Relaxed structures from a DFT study of the Σ5 (210)[001] symmetric tilt grain boundary in rock-salt TaC

They can include metastable forms and reference structures, such as a clean host or a free molecule. Learned potentials proposed many of the starting structures, and made any amorphous part.

One form of the boundary (TaC), relaxed in r2SCAN:
{"group": "Cmce", "cell": {"a": 4.462, "b": 9.977, "c": 25.973}, "sites": [["C", "8f", 0, 0.0487, 0.135], ["C", "8f", 0, 0.051, 0.5576], ["C", "8f", 0, 0.1495, 0.018], ["C", "8f", 0, 0.1528, 0.6749], ["C", "8f", 0, 0.1529, 0.2901], ["C", "8f", 0, 0.2489, 0.4032], ["Ta", "8f", 0, 0.0377, 0.3619], ["Ta", "8f", 0, 0.0459, 0.9422], ["Ta", "8f", 0, 0.151, 0.4794], ["Ta", "8f", 0, 0.1576, 0.8325], ["Ta", "8f", 0, 0.1606, 0.2084], ["Ta", "8f", 0, 0.2471, 0.0943]]}

One form of the boundary (TaC), relaxed in r2SCAN:
{"group": "Cmcm", "cell": {"a": 4.462, "b": 9.977, "c": 26.871}, "sites": [["C", "4c", 0, 0.4652, 0.75], ["C", "8f", 0, 0.0502, 0.0548], ["C", "8f", 0, 0.1474, 0.1713], ["C", "8f", 0, 0.1496, 0.7007], ["C", "8f", 0, 0.2501, 0.5938], ["C", "8f", 0, 0.3496, 0.018], ["C", "8f", 0, 0.4526, 0.1295], ["Ta", "4c", 0, 0.0192, 0.25], ["Ta", "8f", 0, 0.0401, 0.6298], ["Ta", "8f", 0, 0.1497, 0.5193], ["Ta", "8f", 0, 0.2472, 0.0916], ["Ta", "8f", 0, 0.3446, 0.6697], ["Ta", "8f", 0, 0.35, 0.1966], ["Ta", "8f", 0, 0.4526, 0.5565]]}

The cleaved cell (24 C and 24 Ta atoms), relaxed in r2SCAN:
48
Lattice="4.4619 0 0 -2.2309 4.9885 0 0 0 38.9733" pbc="T T F"
C 1.115 1.567 7.46
Ta 3.346 1.583 7.699
C -1.116 3.432 8.476
Ta 1.115 3.379 8.62
Ta 1.115 0.36 9.378
C 3.346 0.506 9.46
C 1.115 2.482 10.483
Ta 3.346 2.48 10.56
Ta 1.115 4.564 11.444
C -1.115 4.491 11.48
Ta 1.115 1.513 12.466
C 3.346 1.495 12.521
Ta -1.116 3.475 13.523
C 1.115 3.508 13.454
C 1.115 0.518 14.489
Ta 3.346 0.459 14.488
C -1.116 2.514 15.499
Ta 1.115 2.533 15.457
C 1.115 4.512 16.499
Ta -1.116 4.626 16.568
Ta 3.346 1.582 17.34
C 1.115 1.531 17.536
Ta 1.115 3.395 18.406
C -1.115 3.469 18.446
C 1.115 3.469 20.527
Ta -1.116 3.395 20.567
C 3.346 1.531 21.437
Ta 1.115 1.582 21.633
Ta 1.115 4.626 22.405
C -1.115 4.512 22.474
Ta -1.116 2.533 23.516
C 1.115 2.514 23.474
Ta 1.115 0.459 24.485
C 3.346 0.518 24.484
C -1.116 3.508 25.519
Ta 1.115 3.475 25.451
C 1.115 1.495 26.453
Ta 3.346 1.513 26.508
C 1.115 4.491 27.494
Ta -1.116 4.564 27.529
Ta 1.115 2.48 28.414
C 3.346 2.482 28.49
C 1.115 0.506 29.513
Ta 3.346 0.36 29.595
Ta -1.115 3.379 30.354
C 1.115 3.432 30.497
Ta 1.115 1.583 31.274
C 3.346 1.567 31.513
